Relaxed point defects in MoTeSe (P-3m1)

Each is one defect in a periodic cell, named by the atoms that it adds and removes. Nearby atoms may have rearranged, and its site needn't be the most stable one. Unless it was free, the lattice is the bulk crystal's, which may come from another functional.

One Se vacancy (Mo18Se17Te18, charge -1, atomic moments summing to 0.9 μB), relaxed in r2SCAN+rVV10:
53
Lattice="10.266 0 0 5.133 8.8906 0 0 0 13.6582" pbc="T T T"
Se 1.706 0.993 1.597
Se 5.134 0.992 1.594
Se 8.56 0.992 1.598
Se 3.419 3.949 1.592
Se 6.846 3.95 1.593
Se 10.267 3.944 1.595
Se 5.132 6.92 1.594
Se 8.556 6.917 1.597
Se 11.979 6.917 1.597
Mo 3.419 1.971 3.202
Mo 6.842 1.971 3.203
Mo 10.263 1.975 3.214
Mo 5.129 4.937 3.195
Mo 8.555 4.935 3.2
Mo 11.972 4.936 3.2
Mo 6.84 7.903 3.201
Mo 10.265 7.904 3.2
Mo 13.686 7.903 3.203
Te 1.713 0.988 5.06
Te 5.133 0.989 5.058
Te 8.553 0.987 5.062
Te 3.424 3.953 5.051
Te 6.842 3.953 5.051
Te 10.267 3.956 5.06
Te 5.133 6.912 5.052
Te 8.558 6.917 5.051
Te 11.976 6.916 5.055
Te 3.421 1.967 8.625
Te 6.871 1.96 8.633
Te 10.287 1.992 8.611
Te 5.129 4.924 8.645
Te 11.991 4.95 8.61
Te 8.548 4.956 8.585
Te 6.857 7.886 8.583
Te 13.692 7.918 8.615
Te 10.279 7.911 8.651
Mo 1.683 0.919 10.413
Mo 8.629 0.999 10.442
Mo 10.231 3.986 10.409
Mo 5.143 0.994 10.486
Mo 3.406 3.945 10.49
Mo 6.881 3.948 10.476
Mo 5.149 6.939 10.466
Mo 8.542 6.908 10.469
Mo 11.998 6.918 10.481
Se 3.352 1.951 12.058
Se 6.922 1.973 12.065
Se 5.137 4.936 12.06
Se 8.576 4.902 12.083
Se 11.937 4.899 12.067
Se 6.812 7.923 12.089
Se 10.265 7.897 12.075
Se 13.739 7.946 12.071

One Se vacancy (Mo38Se37Te38), relaxed in r2SCAN+rVV10:
113
Lattice="-11.977 -8.8906 0 -13.688 5.9271 0 -6.844 0 -13.6582" pbc="T T T"
Se -17.109 -7.905 -12.063
Se -25.665 -4.948 -12.059
Se -22.247 -4.943 -12.061
Se -18.821 -4.94 -12.063
Se -15.398 -4.94 -12.062
Se -27.375 -1.98 -12.06
Se -23.956 -1.98 -12.061
Se -20.532 -1.978 -12.062
Se -17.107 -1.974 -12.062
Se -13.688 -1.972 -12.061
Se -10.268 -1.974 -12.061
Se -25.666 0.987 -12.062
Se -22.244 0.987 -12.061
Se -18.817 0.988 -12.061
Se -15.392 0.991 -12.058
Se -11.984 0.99 -12.059
Se -8.558 0.987 -12.061
Se -20.531 3.95 -12.062
Se -17.106 3.948 -12.06
Mo -18.821 -6.916 -10.457
Mo -15.399 -6.917 -10.457
Mo -27.373 -3.955 -10.453
Mo -23.957 -3.955 -10.453
Mo -20.534 -3.954 -10.457
Mo -17.11 -3.952 -10.458
Mo -13.688 -3.95 -10.456
Mo -25.666 -0.988 -10.455
Mo -22.245 -0.99 -10.457
Mo -18.821 -0.989 -10.457
Mo -15.398 -0.985 -10.453
Mo -11.978 -0.987 -10.453
Mo -8.555 -0.99 -10.456
Mo -23.956 1.976 -10.456
Mo -20.531 1.974 -10.457
Mo -17.107 1.973 -10.453
Mo -10.269 1.973 -10.454
Mo -18.82 4.937 -10.457
Mo -13.688 1.974 -10.444
Te -17.11 -7.905 -8.604
Te -22.243 -4.942 -8.602
Te -18.819 -4.94 -8.605
Te -15.399 -4.94 -8.604
Te -11.977 -4.939 -8.602
Te -27.375 -1.977 -8.601
Te -23.954 -1.977 -8.601
Te -20.532 -1.977 -8.604
Te -17.111 -1.977 -8.603
Te -13.689 -1.977 -8.6
Te -10.265 -1.977 -8.601
Te -22.244 0.987 -8.603
Te -18.821 0.986 -8.601
Te -15.4 0.986 -8.594
Te -11.975 0.984 -8.595
Te -8.553 0.986 -8.603
Te -20.531 3.949 -8.603
Te -17.109 3.95 -8.601
Te -13.688 3.951 -8.593
Te -18.821 -6.916 -5.091
Te -15.412 -6.933 -5.044
Te -11.978 -6.919 -5.016
Te -23.946 -3.959 -5.015
Te -20.506 -3.957 -5.043
Te -17.131 -3.954 -5.045
Te -13.691 -3.955 -5.016
Te -10.265 -3.951 -5.017
Te -22.242 -0.991 -5.015
Te -18.823 -0.989 -5.014
Te -15.402 -0.99 -5.015
Te -11.976 -0.99 -5.014
Te -8.563 -0.969 -5.048
Te -5.122 -0.963 -5.045
Te -20.53 1.983 -5.016
Te -17.108 1.98 -5.015
Te -13.684 1.969 -5.013
Te -10.251 1.955 -5.046
Te -15.397 4.939 -5.014
Mo -13.7 -7.903 -3.167
Mo -22.201 -4.965 -3.188
Mo -18.817 -5.001 -3.228
Mo -15.434 -4.961 -3.19
Mo -11.976 -4.943 -3.164
Mo -8.553 -4.937 -3.163
Mo -23.952 -1.98 -3.163
Mo -20.526 -1.991 -3.169
Mo -17.115 -1.988 -3.168
Mo -13.69 -1.979 -3.161
Mo -10.256 -1.968 -3.17
Mo -6.843 -1.931 -3.19
Mo -18.819 0.991 -3.164
Mo -15.399 0.985 -3.159
Mo -11.96 0.986 -3.166
Mo -8.501 1.015 -3.228
Mo -5.185 1.02 -3.228
Mo -13.683 3.945 -3.162
Mo -17.116 3.964 -3.169
Se -15.482 -6.919 -1.59
Se -11.986 -6.919 -1.56
Se -23.923 -3.971 -1.575
Se -20.484 -4.024 -1.589
Se -17.153 -4.022 -1.59
Se -13.712 -3.969 -1.575
Se -10.261 -3.943 -1.56
Se -6.843 -3.919 -1.576
Se -22.236 -0.996 -1.561
Se -18.822 -0.992 -1.562
Se -15.406 -1 -1.556
Se -11.969 -0.99 -1.56
Se -8.517 -0.917 -1.588
Se -5.171 -0.914 -1.589
Se -17.115 1.988 -1.558
Se -13.673 1.969 -1.557
Se -10.179 1.967 -1.586
Se -15.4 4.94 -1.56

One Se vacancy (Mo38Se37Te38, charge -2), loosely relaxed in r2SCAN+rVV10:
113
Lattice="-11.977 -8.8906 0 -13.688 5.9271 0 -6.844 0 -13.6582" pbc="T T T"
Se -17.109 -7.907 -12.07
Se -25.664 -4.953 -12.07
Se -22.246 -4.947 -12.072
Se -18.821 -4.945 -12.068
Se -15.398 -4.944 -12.07
Se -27.375 -1.983 -12.068
Se -23.956 -1.984 -12.069
Se -20.532 -1.981 -12.072
Se -17.108 -1.979 -12.07
Se -13.687 -1.979 -12.068
Se -10.269 -1.98 -12.068
Se -25.668 0.982 -12.071
Se -22.244 0.982 -12.071
Se -18.815 0.984 -12.072
Se -15.391 0.985 -12.068
Se -11.982 0.984 -12.068
Se -8.558 0.985 -12.07
Se -20.531 3.948 -12.072
Se -17.106 3.944 -12.074
Mo -18.821 -6.922 -10.46
Mo -15.4 -6.92 -10.461
Mo -27.375 -3.962 -10.463
Mo -23.956 -3.96 -10.462
Mo -20.535 -3.956 -10.464
Mo -17.109 -3.954 -10.463
Mo -13.688 -3.955 -10.46
Mo -25.665 -0.991 -10.46
Mo -22.244 -0.994 -10.463
Mo -18.822 -0.992 -10.463
Mo -15.397 -0.991 -10.46
Mo -11.98 -0.991 -10.459
Mo -8.556 -0.992 -10.463
Mo -23.957 1.968 -10.463
Mo -20.532 1.968 -10.466
Mo -17.106 1.972 -10.462
Mo -13.686 1.969 -10.452
Mo -10.27 1.97 -10.46
Mo -18.818 4.934 -10.463
Te -17.11 -7.91 -8.605
Te -22.245 -4.945 -8.606
Te -18.82 -4.943 -8.609
Te -15.399 -4.945 -8.606
Te -11.978 -4.945 -8.603
Te -27.376 -1.984 -8.606
Te -23.954 -1.984 -8.606
Te -20.533 -1.978 -8.606
Te -17.11 -1.978 -8.607
Te -13.688 -1.981 -8.602
Te -10.266 -1.984 -8.608
Te -22.244 0.981 -8.609
Te -18.821 0.983 -8.609
Te -15.398 0.982 -8.601
Te -11.974 0.981 -8.597
Te -8.554 0.982 -8.605
Te -20.531 3.943 -8.612
Te -17.109 3.945 -8.606
Te -13.688 3.946 -8.602
Te -18.815 -6.899 -5.117
Te -20.546 -3.94 -5.102
Te -17.098 -3.94 -5.096
Te -18.818 -1.007 -5.055
Te -8.553 -1.008 -5.089
Te -5.122 -1.014 -5.091
Te -15.444 -6.941 -5.036
Te -11.998 -6.927 -5.038
Te -23.958 -3.971 -5.04
Te -13.689 -3.966 -5.042
Te -10.266 -3.967 -5.034
Te -22.255 -1.004 -5.047
Te -15.382 -0.991 -5.036
Te -11.956 -0.991 -5.029
Te -20.53 1.942 -5.049
Te -10.213 1.948 -5.031
Te -17.096 1.964 -5.036
Te -13.662 1.965 -5.034
Te -15.404 4.934 -5.029
Mo -18.828 -4.91 -3.321
Mo -5.264 0.893 -3.255
Mo -13.708 -7.916 -3.187
Mo -11.98 -4.952 -3.184
Mo -8.554 -4.964 -3.19
Mo -22.209 -4.926 -3.207
Mo -15.428 -4.93 -3.205
Mo -23.967 -1.989 -3.191
Mo -20.536 -1.999 -3.21
Mo -17.101 -1.994 -3.206
Mo -13.672 -1.991 -3.186
Mo -10.234 -1.983 -3.191
Mo -6.838 -1.985 -3.223
Mo -8.407 0.897 -3.249
Mo -18.814 0.97 -3.197
Mo -15.381 0.981 -3.182
Mo -11.951 0.976 -3.185
Mo -17.128 3.944 -3.193
Mo -13.69 3.936 -3.18
Se -15.539 -6.946 -1.652
Se -12 -6.927 -1.578
Se -23.94 -3.973 -1.594
Se -20.478 -4.014 -1.615
Se -17.168 -4.015 -1.617
Se -13.704 -3.975 -1.59
Se -10.256 -3.961 -1.584
Se -6.839 -3.963 -1.604
Se -22.243 -1.02 -1.589
Se -18.818 -1.015 -1.607
Se -15.393 -1.012 -1.586
Se -11.949 -0.997 -1.583
Se -8.48 -0.979 -1.573
Se -5.195 -0.982 -1.573
Se -10.119 1.947 -1.648
Se -17.112 1.967 -1.584
Se -13.66 1.965 -1.572
Se -15.417 4.932 -1.582

One Se vacancy (Mo18Se17Te18, charge -1, atomic moments summing to 0.9 μB), loosely relaxed in HSE06:
53
Lattice="10.266 0 0 5.133 8.8906 0 0 0 13.6582" pbc="T T T"
Se 1.704 0.993 1.645
Se 5.131 0.992 1.642
Se 8.557 0.993 1.646
Se 10.264 3.946 1.644
Se 3.416 3.95 1.639
Se 6.843 3.95 1.64
Se 5.129 6.92 1.64
Se 8.552 6.917 1.643
Se 11.977 6.918 1.643
Mo 3.416 1.972 3.227
Mo 6.84 1.972 3.227
Mo 10.26 1.975 3.237
Mo 5.126 4.937 3.22
Mo 8.551 4.936 3.226
Mo 11.97 4.937 3.226
Mo 6.837 7.902 3.227
Mo 10.262 7.903 3.225
Mo 13.683 7.903 3.228
Te 3.423 3.955 5.049
Te 6.842 3.956 5.049
Te 5.133 6.914 5.05
Te 8.558 6.919 5.049
Te 1.714 0.99 5.057
Te 5.134 0.991 5.053
Te 8.553 0.99 5.058
Te 10.267 3.959 5.057
Te 11.977 6.919 5.051
Te 3.431 1.968 8.623
Te 6.864 1.962 8.625
Te 10.289 1.986 8.624
Te 11.994 4.949 8.614
Te 8.541 4.955 8.587
Te 6.855 7.876 8.583
Te 13.694 7.91 8.614
Te 5.129 4.922 8.652
Te 10.276 7.905 8.654
Mo 1.712 0.917 10.388
Mo 8.605 0.993 10.408
Mo 10.232 3.997 10.383
Mo 5.15 6.937 10.446
Mo 8.545 6.908 10.443
Mo 5.151 0.994 10.457
Mo 3.412 3.944 10.467
Mo 6.881 3.946 10.453
Mo 12 6.922 10.454
Se 3.37 1.95 12.014
Se 6.918 1.976 12.023
Se 5.14 4.935 12.016
Se 8.571 4.906 12.038
Se 11.943 4.906 12.019
Se 6.818 7.916 12.043
Se 10.268 7.897 12.026
Se 13.739 7.944 12.025

One Se vacancy (Mo18Se17Te18, charge -2), relaxed in HSE06:
53
Lattice="10.266 0 0 5.133 8.8906 0 0 0 13.6582" pbc="T T T"
Se 1.709 0.996 1.649
Se 5.134 0.994 1.637
Se 8.554 0.988 1.648
Se 3.415 3.947 1.639
Se 10.266 3.944 1.637
Se 6.844 3.95 1.64
Se 5.131 6.923 1.639
Se 8.556 6.92 1.645
Se 11.976 6.919 1.65
Mo 3.429 1.97 3.233
Mo 6.833 1.968 3.233
Mo 10.259 1.978 3.238
Mo 5.125 4.947 3.22
Mo 8.558 4.938 3.225
Mo 11.966 4.931 3.229
Mo 6.836 7.9 3.23
Mo 10.261 7.916 3.23
Mo 13.691 7.9 3.233
Te 6.84 3.96 5.048
Te 1.714 0.991 5.058
Te 5.135 0.994 5.072
Te 8.552 0.987 5.063
Te 3.425 3.955 5.054
Te 10.263 3.955 5.061
Te 5.135 6.913 5.059
Te 8.557 6.919 5.054
Te 11.974 6.918 5.055
Te 10.278 2.012 8.585
Te 5.133 4.896 8.616
Te 8.535 4.983 8.568
Te 11.998 4.959 8.588
Te 6.852 7.899 8.578
Te 10.28 7.924 8.637
Te 13.697 7.901 8.576
Te 3.392 1.956 8.65
Te 6.904 1.95 8.652
Mo 10.239 4.036 10.323
Mo 1.6 0.894 10.395
Mo 8.722 0.896 10.406
Mo 5.15 0.989 10.445
Mo 3.405 3.96 10.449
Mo 6.888 3.983 10.434
Mo 5.142 6.913 10.403
Mo 8.544 6.93 10.429
Mo 12.013 6.927 10.43
Se 3.325 1.943 11.975
Se 6.977 1.958 11.961
Se 5.141 4.93 11.999
Se 8.595 4.918 12.015
Se 11.933 4.908 12
Se 6.784 7.897 12.042
Se 10.28 7.905 12.012
Se 13.766 7.894 12.04
